Relaxed structures from a DFT study of interstitial H in amorphous In-Zn oxide (In:Zn = 1:5)

They can include metastable forms and reference structures, such as a clean host or a free molecule. Learned potentials proposed many of the starting structures, and made any amorphous part.

A periodic cell (HIn12O78Zn60, charge +1), relaxed in r2SCAN:
151
Lattice="12.1805 0 0 0 12.1805 0 0 0 12.1805" pbc="T T T"
O 4.854 10.542 0.29
Zn 1.108 11.982 0.256
O 9.495 1.387 0.433
O 0.867 1.778 0.784
Zn 5.007 2.707 0.807
Zn 9.026 9.074 0.922
Zn 6.621 10.83 0.881
Zn 7.608 1.078 1.103
O 8.717 7.126 1.079
In 1.191 4.161 1.214
O 1.069 6.272 1.207
O 4.269 0.96 1.291
Zn 2.963 6.671 1.294
Zn 10.703 6.949 1.259
O 11.153 3.871 1.355
O 11.06 8.973 1.396
In 11.121 1.747 1.621
O 6.783 2.695 1.649
O 3.307 3.585 1.554
Zn 7.721 4.472 1.55
O 4.1 8.209 1.58
O 6.093 5.659 1.737
Zn 0.917 9.073 1.696
Zn 3.633 10.143 1.734
O 1.79 10.852 1.66
O 7.329 9.313 1.897
Zn 2.65 1.754 2.047
Zn 7.03 7.342 2.175
O 9.553 11.535 2.579
O 6.805 12.056 2.553
Zn 4.628 4.704 2.75
Zn 4.974 0.227 3.094
O 10.872 6.371 3.09
Zn 10.808 10.101 3.06
Zn 10.534 4.435 3.197
O 0.976 4.272 3.323
O 3.3 5.957 3.289
Zn 0.679 6.319 3.3
O 1.632 8.165 3.304
O 8.564 4.138 3.362
Zn 3.696 7.864 3.526
O 10.908 1.903 3.623
Zn 7.058 2.544 3.555
In 7.893 10.507 3.595
O 3.901 10.795 3.561
Zn 1.885 11.276 3.61
O 1.913 1.117 3.682
Zn 9.589 0.55 4.106
O 7.449 6.945 4.074
Zn 9.439 7.157 4.123
O 0.184 10.405 4.123
O 5.741 3.901 4.153
O 9.441 9.132 4.168
In 0.56 2.655 4.54
Zn 7.241 5.112 4.584
O 4.866 0.91 4.942
O 8.005 1.604 4.943
Zn 2.523 5.153 4.956
O 11.068 4.051 5.227
O 4.552 8.271 5.164
In 0.989 8.591 5.26
O 6.761 10.076 5.298
Zn 4.731 10.308 5.267
O 0.925 6.371 5.37
Zn 6.505 8.041 5.37
O 2.62 3.159 5.6
O 9.991 11.667 5.62
In 2.876 0.938 5.704
In 9.347 3.04 5.687
Zn 4.643 3.525 5.681
O 2.077 11.153 5.814
O 9.941 6.971 6.04
In 12.087 11.476 5.993
O 0.49 1.353 6.146
Zn 9.792 9.07 6.083
Zn 6.354 0.968 6.181
O 4.015 5.337 6.33
O 8.004 4.501 6.383
In 11.587 5.598 6.573
O 11.723 9.298 6.575
Zn 3.806 7.269 6.687
O 2.194 8.347 6.987
O 5.555 2.572 7.141
O 7.064 7.556 7.136
Zn 6.883 10.251 7.315
O 4.734 10.52 7.269
Zn 2.85 10.2 7.366
O 9.944 2.144 7.51
In 9.3 12.153 7.529
O 7.218 0.048 7.64
Zn 2.371 3.221 7.589
In 8.607 6.241 7.562
Zn 11.927 2.207 7.734
O 2.916 1.232 7.806
Zn 7.063 3.535 7.836
O 0.609 4.072 7.789
O 9.079 9.891 7.777
O 11.369 11.69 8.018
Zn 4.734 5.035 8.187
O 10.486 5.602 8.376
Zn 11.029 9.84 8.351
O 4.393 6.933 8.547
Zn 1.054 8.411 8.603
Zn 4.573 1.795 8.702
O 6.651 5.205 8.9
O 1.66 10.37 8.906
O 3.637 3.66 9.034
Zn 1.959 0.179 9.139
In 6.308 7.502 9.125
O 6.649 9.616 9.226
Zn 4.925 10.561 9.292
O 0.502 1.487 9.408
Zn 9.466 2.38 9.44
O 7.531 2.524 9.46
Zn 0.873 4.916 9.458
O 8.564 7.324 9.646
O 9.318 0.337 9.704
O 1.399 6.746 9.679
O 11.52 8.617 9.667
Zn 8.542 9.377 9.66
Zn 11.377 0.096 9.85
Zn 7.13 0.55 9.802
Zn 10.546 6.94 9.777
O 5.128 0.325 9.881
Zn 3.274 7.255 10.063
O 3.918 9.108 10.317
Zn 6.96 4.016 10.554
Zn 2.248 9.993 10.78
O 10.614 2.908 10.852
Zn 3.367 4.225 10.891
Zn 0.349 2.456 11.025
O 2.459 11.968 11.038
O 1.398 4.086 11.187
O 6.225 7.311 11.287
O 9.384 9.784 11.347
O 5.241 3.855 11.468
Zn 8.145 6.685 11.475
Zn 0.745 6.957 11.545
Zn 11.431 9.568 11.514
O 3.506 6.105 11.645
O 11.02 6.3 11.576
O 11.538 11.578 11.627
Zn 9.359 11.743 11.576
Zn 4.29 0.064 11.671
O 8.265 4.718 11.849
O 7.383 12.068 11.763
H 9.743 2.027 11.861
Zn 10.248 4.507 11.854
Zn 4.98 8.666 11.946
O 1.12 8.861 11.898
Zn 5.379 5.753 12.125

A periodic cell (HIn12O78Zn60, charge +1), relaxed in HSE06:
151
Lattice="12.1805 0 0 0 12.1805 0 0 0 12.1805" pbc="T T T"
O 4.854 10.537 0.296
Zn 1.097 11.979 0.254
O 9.517 1.377 0.454
O 0.864 1.78 0.782
Zn 5.014 2.706 0.832
Zn 9.028 9.072 0.916
Zn 6.612 10.838 0.892
Zn 7.633 1.059 1.14
O 8.721 7.128 1.064
In 1.194 4.176 1.213
O 1.07 6.272 1.202
O 4.262 0.962 1.291
O 11.161 3.895 1.341
Zn 2.958 6.677 1.289
Zn 10.701 6.952 1.257
O 11.053 8.977 1.406
Zn 7.709 4.469 1.54
In 11.135 1.8 1.609
O 3.301 3.596 1.555
O 4.084 8.213 1.585
O 6.794 2.681 1.658
O 6.087 5.663 1.733
Zn 0.903 9.08 1.695
Zn 3.63 10.148 1.739
O 1.783 10.851 1.662
O 7.333 9.31 1.89
Zn 2.644 1.763 2.038
Zn 7.053 7.334 2.177
O 9.516 11.517 2.61
O 6.794 12.039 2.566
Zn 4.63 4.726 2.765
Zn 4.969 0.227 3.103
O 10.876 6.368 3.086
Zn 10.795 10.106 3.077
Zn 10.543 4.435 3.205
O 8.567 4.154 3.347
O 0.945 4.25 3.312
O 3.276 5.95 3.297
Zn 0.682 6.311 3.297
O 1.616 8.167 3.314
Zn 3.673 7.856 3.53
O 10.926 1.898 3.598
Zn 7.082 2.588 3.565
In 7.882 10.487 3.587
O 3.898 10.794 3.568
Zn 1.879 11.281 3.611
O 1.923 1.123 3.683
Zn 9.602 0.559 4.106
O 7.462 6.945 4.074
Zn 9.454 7.164 4.124
O 0.181 10.405 4.132
O 5.748 3.925 4.166
O 9.433 9.133 4.177
In 0.561 2.639 4.528
Zn 7.269 5.115 4.593
O 4.863 0.93 4.945
O 8.027 1.633 4.948
Zn 2.513 5.152 4.975
O 11.06 4.03 5.236
O 4.563 8.251 5.156
In 0.967 8.581 5.255
O 6.766 10.064 5.29
Zn 4.739 10.28 5.259
O 0.911 6.365 5.373
Zn 6.516 8.034 5.373
O 2.624 3.154 5.591
O 10.009 11.695 5.631
In 2.883 0.944 5.696
In 9.354 3.036 5.731
Zn 4.646 3.527 5.683
O 2.068 11.182 5.81
O 9.964 6.971 6.035
In 12.09 11.484 5.995
O 0.484 1.36 6.136
Zn 9.802 9.077 6.082
Zn 6.364 0.991 6.176
O 3.992 5.329 6.347
O 8.027 4.505 6.403
In 11.588 5.578 6.563
O 11.73 9.307 6.567
Zn 3.806 7.271 6.687
O 2.186 8.348 6.959
O 5.559 2.583 7.148
O 7.071 7.512 7.131
Zn 2.834 10.202 7.338
Zn 6.871 10.273 7.309
O 4.723 10.514 7.262
O 9.949 2.138 7.529
In 8.638 6.255 7.544
In 9.308 12.147 7.533
O 7.234 0.052 7.623
Zn 2.374 3.214 7.579
Zn 11.934 2.205 7.731
O 2.916 1.229 7.795
O 0.616 4.075 7.788
O 9.086 9.893 7.776
Zn 7.056 3.555 7.851
O 11.374 11.694 8.016
Zn 4.708 5.04 8.203
Zn 11.033 9.845 8.338
O 10.495 5.615 8.354
O 4.4 6.946 8.545
Zn 1.061 8.414 8.593
Zn 4.567 1.79 8.695
O 6.615 5.194 8.921
O 1.672 10.368 8.897
O 3.616 3.661 9.045
Zn 1.954 0.18 9.138
In 6.319 7.477 9.112
O 6.644 9.588 9.2
Zn 4.926 10.541 9.284
O 0.501 1.49 9.412
Zn 0.915 4.923 9.45
Zn 9.457 2.365 9.453
O 7.529 2.523 9.466
O 8.565 7.309 9.631
Zn 8.532 9.362 9.648
O 9.315 0.327 9.701
O 1.411 6.755 9.675
O 11.521 8.618 9.651
Zn 11.371 0.109 9.846
Zn 7.126 0.557 9.82
Zn 10.55 6.943 9.768
O 5.127 0.316 9.878
Zn 3.287 7.256 10.065
O 3.911 9.11 10.326
Zn 6.949 4.003 10.561
Zn 2.243 9.995 10.774
O 10.607 2.89 10.866
Zn 3.372 4.215 10.914
Zn 0.348 2.468 11.022
O 2.45 11.965 11.038
O 1.398 4.09 11.193
O 6.221 7.309 11.272
O 9.376 9.776 11.337
O 5.239 3.848 11.486
Zn 8.136 6.679 11.467
Zn 0.739 6.964 11.538
Zn 11.423 9.568 11.503
O 3.51 6.107 11.647
O 11.019 6.301 11.565
O 11.536 11.57 11.612
Zn 9.36 11.735 11.572
Zn 4.279 0.051 11.672
Zn 10.244 4.507 11.839
O 8.261 4.718 11.843
O 7.394 12.074 11.78
H 9.75 2.006 11.876
Zn 4.969 8.662 11.95
O 1.11 8.864 11.895
Zn 5.379 5.753 12.12

A periodic cell (HIn12O78Zn60, charge +1), relaxed in r2SCAN:
151
Lattice="12.1805 0 0 0 12.1805 0 0 0 12.1805" pbc="T T T"
O 4.918 10.514 0.263
Zn 1.173 11.986 0.259
O 9.468 1.591 0.352
O 0.8 1.721 0.814
Zn 4.957 2.702 0.792
Zn 9.036 9.054 0.815
Zn 6.687 10.861 0.83
O 8.736 7.118 1.013
Zn 7.684 1.164 1.066
In 1.105 4.096 1.206
O 1.032 6.245 1.197
O 4.28 0.927 1.298
O 11.101 3.732 1.325
Zn 2.947 6.621 1.324
Zn 10.706 6.942 1.3
O 11.078 8.959 1.354
O 3.288 3.564 1.586
Zn 7.635 4.467 1.603
O 4.088 8.191 1.556
In 11.026 1.412 1.684
O 6.711 2.682 1.685
O 6.062 5.687 1.732
Zn 0.976 9.043 1.664
Zn 3.691 10.141 1.713
O 1.838 10.83 1.654
O 7.389 9.335 1.863
Zn 2.652 1.739 2.056
Zn 7.066 7.347 2.141
O 9.895 11.764 2.467
O 6.93 12.057 2.547
Zn 4.619 4.672 2.757
Zn 10.884 10.136 2.975
Zn 5.053 0.231 3.079
Zn 10.53 4.347 3.133
O 10.858 6.319 3.097
O 0.963 4.268 3.301
O 3.311 5.955 3.28
Zn 0.674 6.299 3.295
O 1.646 8.15 3.283
O 8.54 4.131 3.378
Zn 3.722 7.862 3.506
O 3.976 10.799 3.537
Zn 7.037 2.535 3.585
In 7.908 10.49 3.587
Zn 1.946 11.268 3.6
O 1.913 1.109 3.685
O 10.852 1.994 3.673
Zn 9.594 0.556 4.147
O 7.481 6.974 4.055
Zn 9.47 7.175 4.131
O 9.491 9.19 4.081
O 0.227 10.406 4.104
O 5.753 3.927 4.175
In 0.548 2.667 4.532
Zn 7.252 5.141 4.596
O 4.9 0.924 4.929
Zn 2.55 5.15 4.948
O 8.014 1.602 4.959
O 4.568 8.275 5.148
O 11.089 4.107 5.212
In 1.025 8.603 5.243
O 0.974 6.391 5.344
O 6.797 10.066 5.3
Zn 4.752 10.312 5.268
Zn 6.513 8.033 5.375
In 9.378 3.071 5.631
O 2.627 3.177 5.609
O 9.977 11.599 5.609
In 2.889 0.962 5.696
Zn 4.655 3.522 5.699
O 2.127 11.152 5.79
O 9.983 7.039 6.037
Zn 9.821 9.182 6.029
In 12.119 11.479 5.961
O 0.509 1.34 6.12
Zn 6.375 0.976 6.197
O 4.046 5.349 6.309
O 8.058 4.544 6.391
In 11.65 5.618 6.544
O 11.749 9.322 6.549
Zn 3.812 7.273 6.67
O 2.208 8.354 6.985
O 5.601 2.585 7.15
O 7.081 7.552 7.138
Zn 6.912 10.256 7.323
O 4.76 10.518 7.264
Zn 2.868 10.206 7.365
In 9.33 0.018 7.528
O 9.963 2.157 7.451
In 8.67 6.289 7.544
Zn 2.345 3.279 7.624
O 7.246 0.054 7.662
Zn 11.952 2.18 7.72
O 2.92 1.248 7.795
Zn 7.116 3.561 7.83
O 0.572 4.046 7.758
O 9.103 9.915 7.787
O 11.401 11.724 7.983
Zn 4.743 5.032 8.169
Zn 11.065 9.873 8.319
O 10.612 5.704 8.382
O 4.396 6.929 8.526
Zn 1.073 8.374 8.612
Zn 4.572 1.81 8.695
O 6.642 5.205 8.911
O 1.67 10.372 8.895
O 3.668 3.651 9.017
Zn 1.994 0.184 9.137
In 6.31 7.486 9.126
O 6.66 9.597 9.226
Zn 4.945 10.557 9.291
O 0.528 1.48 9.431
Zn 9.577 2.481 9.422
O 7.619 2.566 9.459
Zn 0.213 4.782 9.528
O 1.3 6.641 9.618
O 8.593 7.318 9.65
O 9.423 0.465 9.688
Zn 10.565 7.086 9.725
O 11.551 8.711 9.691
Zn 8.546 9.409 9.671
Zn 11.428 0.07 9.84
Zn 7.152 0.617 9.781
O 5.148 0.334 9.863
Zn 3.2 7.216 9.975
O 3.923 9.068 10.286
O 10.91 3.479 10.424
Zn 6.856 3.981 10.537
Zn 3.261 4.268 10.824
Zn 2.274 9.983 10.759
O 2.505 11.951 11.03
Zn 0.371 2.431 11.064
O 1.356 4.102 11.226
O 6.244 7.265 11.281
O 9.397 9.906 11.323
Zn 8.16 6.556 11.441
O 5.154 3.864 11.46
H 11.021 5.412 11.535
Zn 0.926 6.921 11.52
Zn 11.46 9.627 11.533
O 3.45 6.145 11.623
O 11.058 6.384 11.55
Zn 9.389 11.916 11.563
Zn 4.339 0.05 11.664
O 11.571 11.624 11.653
O 7.39 12.135 11.73
O 8.188 4.606 11.88
Zn 4.966 8.624 11.918
O 1.147 8.849 11.879
Zn 9.793 3.515 12.047
Zn 5.321 5.748 12.117

A periodic cell (HIn12O78Zn60, charge +1), relaxed in HSE06:
151
Lattice="12.1805 0 0 0 12.1805 0 0 0 12.1805" pbc="T T T"
O 4.922 10.51 0.269
Zn 1.161 11.983 0.257
O 9.481 1.599 0.357
O 0.787 1.713 0.822
Zn 4.956 2.699 0.822
Zn 9.042 9.052 0.805
Zn 6.683 10.87 0.834
O 8.742 7.119 0.992
Zn 7.706 1.157 1.085
In 1.1 4.1 1.217
O 1.032 6.236 1.199
O 4.275 0.922 1.303
O 11.113 3.735 1.324
Zn 2.944 6.617 1.328
Zn 10.705 6.941 1.293
O 11.073 8.963 1.359
O 3.28 3.568 1.597
Zn 7.615 4.458 1.597
O 4.07 8.194 1.559
In 11.025 1.43 1.69
O 6.714 2.665 1.704
O 6.057 5.691 1.729
Zn 0.965 9.05 1.663
Zn 3.688 10.146 1.714
O 1.832 10.829 1.655
O 7.396 9.333 1.851
Zn 2.645 1.74 2.052
Zn 7.09 7.336 2.137
O 9.914 11.8 2.465
O 6.937 12.038 2.564
Zn 4.624 4.689 2.774
Zn 10.88 10.168 2.972
Zn 5.054 0.225 3.086
Zn 10.529 4.335 3.14
O 10.854 6.311 3.086
O 0.956 4.255 3.308
O 3.298 5.952 3.285
Zn 0.667 6.294 3.293
O 1.629 8.152 3.292
O 8.536 4.144 3.368
Zn 3.699 7.859 3.509
O 3.978 10.793 3.542
Zn 7.056 2.575 3.603
In 7.882 10.463 3.578
Zn 1.944 11.271 3.601
O 1.918 1.113 3.691
O 10.862 2.014 3.664
O 7.497 6.981 4.052
Zn 9.487 7.194 4.125
O 9.483 9.213 4.066
O 0.226 10.408 4.11
Zn 9.609 0.573 4.153
O 5.76 3.954 4.194
In 0.55 2.653 4.526
Zn 7.28 5.148 4.606
O 4.903 0.932 4.932
Zn 2.533 5.14 4.949
O 8.037 1.631 4.97
O 4.572 8.256 5.145
O 11.083 4.098 5.228
In 1.002 8.595 5.237
O 0.961 6.391 5.343
O 6.8 10.049 5.295
Zn 4.755 10.287 5.266
Zn 6.515 8.021 5.379
O 2.632 3.162 5.604
O 9.987 11.609 5.613
In 2.9 0.965 5.689
In 9.386 3.076 5.674
Zn 4.656 3.535 5.709
O 2.122 11.178 5.785
O 10.015 7.06 6.019
Zn 9.831 9.227 6.006
In 12.126 11.486 5.961
O 0.496 1.343 6.112
Zn 6.387 1.002 6.196
O 4.002 5.339 6.333
O 8.085 4.558 6.414
In 11.66 5.605 6.535
O 11.753 9.341 6.534
Zn 3.8 7.271 6.671
O 2.191 8.357 6.962
O 7.083 7.495 7.131
O 5.608 2.598 7.155
Zn 2.851 10.207 7.343
Zn 6.902 10.275 7.32
O 4.749 10.51 7.26
In 9.338 0.014 7.53
O 9.969 2.145 7.46
In 8.718 6.323 7.511
O 7.262 0.055 7.648
Zn 2.35 3.272 7.616
Zn 11.959 2.177 7.72
O 2.921 1.24 7.784
Zn 7.104 3.597 7.848
O 0.577 4.047 7.759
O 9.103 9.917 7.778
O 11.401 11.722 7.977
Zn 4.702 5.037 8.193
O 10.622 5.723 8.35
Zn 11.06 9.87 8.3
O 4.397 6.946 8.524
Zn 1.077 8.376 8.609
Zn 4.568 1.804 8.687
O 6.584 5.189 8.949
O 1.678 10.372 8.889
O 3.65 3.638 9.033
Zn 1.99 0.188 9.139
In 6.32 7.45 9.113
O 6.654 9.559 9.2
Zn 4.949 10.534 9.285
O 0.525 1.482 9.44
Zn 9.575 2.476 9.422
O 7.619 2.569 9.46
Zn 0.251 4.782 9.528
O 1.311 6.649 9.623
O 8.598 7.296 9.632
O 9.421 0.46 9.682
Zn 10.572 7.078 9.723
O 11.547 8.709 9.67
Zn 8.536 9.389 9.658
Zn 11.423 0.077 9.83
Zn 7.153 0.624 9.789
O 5.152 0.323 9.86
Zn 3.216 7.215 9.985
O 3.914 9.07 10.297
O 10.906 3.489 10.421
Zn 6.846 3.96 10.552
Zn 3.264 4.253 10.849
Zn 2.269 9.988 10.755
O 2.498 11.951 11.033
Zn 0.357 2.44 11.071
O 1.356 4.097 11.245
O 6.24 7.26 11.268
O 9.39 9.897 11.308
Zn 8.148 6.543 11.431
O 5.15 3.851 11.483
H 11.044 5.405 11.521
O 11.069 6.371 11.54
Zn 0.927 6.928 11.523
Zn 11.453 9.624 11.519
O 3.451 6.141 11.629
O 11.567 11.615 11.636
Zn 9.395 11.914 11.558
Zn 4.331 0.036 11.662
O 7.403 12.14 11.743
O 8.183 4.597 11.884
Zn 4.956 8.618 11.922
O 1.139 8.853 11.875
Zn 9.801 3.521 12.047
Zn 5.321 5.745 12.11

A periodic cell (HIn12O78Zn60, charge -1), relaxed in r2SCAN:
151
Lattice="12.1805 0 0 0 12.1805 0 0 0 12.1805" pbc="T T T"
O 4.89 10.51 0.235
Zn 1.116 11.987 0.247
O 9.442 1.394 0.365
O 0.881 1.765 0.774
Zn 4.997 2.675 0.849
Zn 8.963 9.137 0.875
Zn 6.622 10.875 0.889
O 8.671 7.185 1.037
Zn 7.702 1.094 1.14
O 1.095 6.263 1.241
Zn 10.643 6.997 1.212
O 4.275 0.907 1.286
In 1.239 4.14 1.27
Zn 2.993 6.664 1.298
O 11.153 3.868 1.366
O 11.012 9.004 1.385
In 11.049 1.722 1.468
Zn 7.722 4.452 1.566
O 4.127 8.207 1.565
Zn 3.634 10.129 1.647
O 1.796 10.822 1.614
O 6.771 2.689 1.682
O 3.355 3.538 1.686
O 6.113 5.647 1.736
Zn 0.883 9.07 1.66
O 7.293 9.324 1.914
Zn 2.65 1.697 2.005
Zn 7.016 7.348 2.179
O 9.436 11.437 2.638
O 6.789 12.068 2.563
Zn 4.672 4.696 2.776
O 10.866 6.396 3.01
Zn 4.956 0.165 3.092
Zn 10.743 10.07 3.068
Zn 10.517 4.474 3.202
Zn 0.658 6.377 3.244
O 3.366 5.999 3.264
O 1.63 8.223 3.289
O 8.553 4.154 3.394
O 1.056 4.257 3.366
O 11.118 1.538 3.471
Zn 3.688 7.934 3.51
O 3.9 10.71 3.498
Zn 7.084 2.577 3.575
In 7.829 10.472 3.64
Zn 1.909 11.205 3.566
O 2.029 1.022 3.674
Zn 9.575 0.559 4.09
O 7.409 7 4.095
O 0.154 10.429 4.05
O 5.767 3.923 4.221
Zn 9.471 7.194 4.154
O 9.439 9.116 4.305
In 0.597 2.5 4.405
Zn 7.26 5.171 4.657
Zn 2.506 5.078 4.819
O 4.876 0.609 5.035
O 8.037 1.651 4.964
O 11.126 3.749 5.052
O 4.422 8.334 5.212
In 0.998 8.643 5.249
O 0.96 6.388 5.255
O 6.694 10.092 5.34
Zn 4.665 10.424 5.317
Zn 6.387 8.089 5.376
O 2.672 3.079 5.567
O 9.914 6.045 5.639
O 9.909 11.657 5.646
In 2.872 0.855 5.735
Zn 4.624 3.597 5.734
In 9.285 3.172 5.768
O 2.087 11.002 5.794
In 12.039 11.509 5.873
O 0.576 1.277 6.09
Zn 6.367 1.039 6.195
Zn 9.732 9.466 6.223
O 3.862 5.332 6.351
In 11.739 5.337 6.362
O 7.916 4.552 6.523
O 11.717 9.408 6.524
Zn 3.718 7.263 6.688
O 5.555 2.612 7.146
O 6.861 7.355 7.069
O 2.008 8.221 7.094
H 9.686 8.066 7.231
In 8.739 6.534 7.282
O 4.65 10.475 7.344
Zn 2.772 10.046 7.439
Zn 6.82 10.373 7.389
O 9.947 2.211 7.526
In 9.28 0.072 7.6
Zn 2.343 3.229 7.565
O 7.164 0.188 7.724
Zn 11.933 2.048 7.698
O 0.545 3.916 7.69
O 2.924 1.233 7.796
O 8.829 10.173 7.825
Zn 6.996 3.635 7.961
O 11.38 11.82 7.959
Zn 4.584 5.057 8.235
O 11.28 6.162 8.279
Zn 0.657 7.569 8.38
Zn 11.927 10.031 8.389
O 4.302 6.968 8.539
Zn 4.569 1.809 8.692
O 1.602 10.527 8.901
O 3.588 3.604 9.041
O 6.398 5.162 9.086
In 6.276 7.403 9.099
Zn 2.042 0.249 9.193
O 6.583 9.517 9.263
Zn 4.896 10.519 9.345
O 0.523 1.473 9.45
Zn 0.175 4.807 9.448
O 7.603 2.59 9.527
Zn 9.553 2.492 9.574
O 8.536 7.242 9.581
O 11.555 8.693 9.649
Zn 8.541 9.422 9.594
O 9.411 0.5 9.745
Zn 7.098 0.65 9.833
O 1.4 6.435 9.765
Zn 10.457 7.119 9.812
Zn 11.379 0.106 9.863
O 5.098 0.333 9.869
Zn 3.157 7.253 10.042
O 10.982 3.54 10.342
O 3.818 9.096 10.323
Zn 6.899 3.986 10.655
Zn 2.13 9.957 10.731
Zn 3.301 4.284 10.847
Zn 0.483 2.5 11.008
O 2.485 11.936 11.059
O 1.445 4.091 11.347
O 6.222 7.284 11.283
O 9.345 9.849 11.31
O 5.167 3.822 11.516
Zn 8.119 6.653 11.453
Zn 11.401 9.568 11.492
O 10.97 6.359 11.559
Zn 0.749 6.857 11.554
O 11.572 11.556 11.618
Zn 9.332 11.842 11.581
Zn 4.318 0.048 11.662
O 3.528 6.138 11.652
O 7.313 12.116 11.738
Zn 10.262 4.487 11.88
O 8.29 4.696 11.878
Zn 4.966 8.637 11.89
O 1.081 8.794 11.89
Zn 5.369 5.732 12.127

A periodic cell (HIn12O78Zn60, charge -1), relaxed in HSE06:
151
Lattice="12.1805 0 0 0 12.1805 0 0 0 12.1805" pbc="T T T"
O 4.883 10.504 0.242
Zn 1.11 11.981 0.25
O 9.455 1.367 0.395
O 0.864 1.755 0.779
Zn 4.994 2.682 0.867
Zn 8.97 9.131 0.867
Zn 6.61 10.879 0.891
O 8.676 7.183 1.029
Zn 7.703 1.082 1.148
O 1.092 6.257 1.239
Zn 10.647 7.003 1.209
O 4.267 0.912 1.284
In 1.238 4.145 1.276
Zn 2.984 6.666 1.294
O 11.153 3.876 1.353
O 11.008 9.007 1.399
In 11.049 1.752 1.472
Zn 7.705 4.45 1.553
O 4.105 8.211 1.574
O 1.793 10.821 1.624
O 6.772 2.679 1.691
O 3.351 3.545 1.698
O 6.104 5.654 1.729
Zn 0.874 9.078 1.659
Zn 3.636 10.136 1.665
O 7.301 9.323 1.904
Zn 2.646 1.704 2.008
Zn 7.034 7.342 2.178
O 6.782 12.05 2.564
O 9.421 11.428 2.667
Zn 4.676 4.716 2.791
O 10.868 6.39 3.002
Zn 4.958 0.176 3.103
Zn 10.735 10.071 3.088
Zn 10.517 4.47 3.204
Zn 0.657 6.369 3.242
O 3.339 5.987 3.268
O 1.61 8.222 3.304
O 1.025 4.234 3.359
O 8.553 4.172 3.373
O 11.096 1.573 3.465
Zn 3.66 7.916 3.517
O 3.9 10.724 3.514
Zn 7.096 2.618 3.583
In 7.818 10.456 3.627
Zn 1.903 11.213 3.574
O 2.014 1.033 3.676
Zn 9.581 0.557 4.098
O 7.417 7.001 4.091
Zn 9.478 7.199 4.138
O 0.151 10.427 4.066
O 5.778 3.952 4.234
O 9.428 9.118 4.319
In 0.578 2.492 4.406
Zn 7.299 5.173 4.669
Zn 2.493 5.064 4.83
O 4.87 0.683 5.025
O 8.048 1.672 4.963
O 11.109 3.749 5.07
O 4.429 8.309 5.205
In 0.972 8.625 5.248
O 0.949 6.377 5.258
O 6.694 10.084 5.324
Zn 4.665 10.386 5.312
Zn 6.393 8.079 5.377
O 2.672 3.08 5.559
O 9.937 6.089 5.644
In 2.872 0.867 5.725
Zn 4.628 3.589 5.732
O 9.932 11.678 5.66
In 9.298 3.143 5.797
O 2.083 11.034 5.792
In 12.047 11.509 5.882
O 0.567 1.279 6.081
Zn 6.369 1.056 6.196
Zn 9.741 9.473 6.226
O 3.848 5.317 6.363
In 11.733 5.331 6.358
O 7.971 4.554 6.535
O 11.721 9.406 6.52
Zn 3.71 7.25 6.687
O 6.876 7.333 7.065
O 2.001 8.22 7.074
O 5.568 2.631 7.157
In 8.759 6.564 7.267
H 9.722 8.071 7.318
O 4.643 10.473 7.329
Zn 2.759 10.052 7.414
Zn 6.825 10.384 7.378
O 9.954 2.192 7.537
In 9.291 0.059 7.608
Zn 2.351 3.237 7.557
O 7.18 0.189 7.71
Zn 11.943 2.045 7.697
O 0.547 3.914 7.674
O 2.922 1.238 7.783
O 8.83 10.174 7.818
Zn 7.01 3.655 7.962
O 11.386 11.813 7.962
Zn 4.582 5.056 8.24
O 11.293 6.15 8.269
Zn 0.664 7.553 8.38
Zn 11.945 10.028 8.382
O 4.315 6.97 8.535
Zn 4.563 1.812 8.685
O 1.613 10.532 8.891
O 3.582 3.607 9.047
O 6.393 5.161 9.09
In 6.285 7.39 9.09
Zn 2.037 0.254 9.189
O 6.58 9.497 9.235
Zn 4.898 10.504 9.329
Zn 0.172 4.802 9.429
O 0.523 1.479 9.456
O 7.607 2.591 9.525
Zn 9.554 2.485 9.568
O 8.538 7.238 9.584
O 11.571 8.686 9.635
Zn 8.533 9.405 9.584
O 9.415 0.496 9.744
Zn 7.095 0.653 9.835
O 1.408 6.425 9.765
Zn 10.461 7.121 9.792
Zn 11.38 0.113 9.861
O 5.096 0.329 9.863
Zn 3.17 7.245 10.037
O 10.984 3.541 10.338
O 3.812 9.094 10.321
Zn 6.896 3.977 10.652
Zn 2.13 9.959 10.723
Zn 3.303 4.278 10.859
Zn 0.478 2.505 11.016
O 2.477 11.934 11.059
O 6.214 7.286 11.27
O 9.344 9.841 11.3
O 1.456 4.077 11.373
Zn 8.109 6.651 11.45
O 5.171 3.821 11.526
O 10.968 6.368 11.55
Zn 0.746 6.86 11.548
Zn 11.399 9.564 11.48
O 11.579 11.541 11.602
Zn 9.334 11.838 11.576
Zn 4.307 0.035 11.66
O 3.528 6.142 11.655
O 7.318 12.113 11.74
Zn 10.264 4.501 11.866
O 8.287 4.696 11.871
Zn 4.944 8.63 11.894
O 1.077 8.795 11.888
Zn 5.367 5.734 12.118
